Relaxed crystal structures

ZrCu4Si2 (P42/mnm), relaxed in r2SCAN:
{"group": "P4_2/mnm", "cell": {"a": 7.042, "c": 3.788}, "sites": [["Zr", "2a", 0, 0, 0], ["Cu", "8i", 0.1564, 0.5927, 0], ["Si", "4f", 0.2851, 0.2851, 0]]}

Cu6ZnSi (P-6m2), relaxed in r2SCAN:
{"group": "P-6m2", "cell": {"a": 5.107, "c": 4.151}, "sites": [["Cu", "3j", 0.4985, 0.5015, 0], ["Cu", "3k", 0.8323, 0.1677, 0.5], ["Zn", "1a", 0, 0, 0], ["Si", "1d", "1/3", "2/3", 0.5]]}

Cu8Si (Cmcm), relaxed in r2SCAN:
{"group": "Cmcm", "cell": {"a": 7.598, "b": 13.158, "c": 4.137}, "sites": [["Cu", "4c", 0, 0.1112, 0.25], ["Cu", "4c", 0, 0.4458, 0.25], ["Cu", "8g", 0.3359, 0.1113, 0.25], ["Cu", "8g", 0.3333, 0.4438, 0.25], ["Cu", "8g", 0.334, 0.7769, 0.25], ["Si", "4c", 0, 0.7786, 0.25]]}

Cu9Si (Cmmm), relaxed in r2SCAN:
{"group": "Cmmm", "cell": {"a": 17.552, "b": 3.621, "c": 3.622}, "sites": [["Cu", "2c", 0.5, 0, 0.5], ["Cu", "4g", 0.4012, 0, 0], ["Cu", "4g", 0.2009, 0, 0], ["Cu", "4h", 0.0993, 0, 0.5], ["Cu", "4h", 0.3003, 0, 0.5], ["Si", "2a", 0, 0, 0]]}
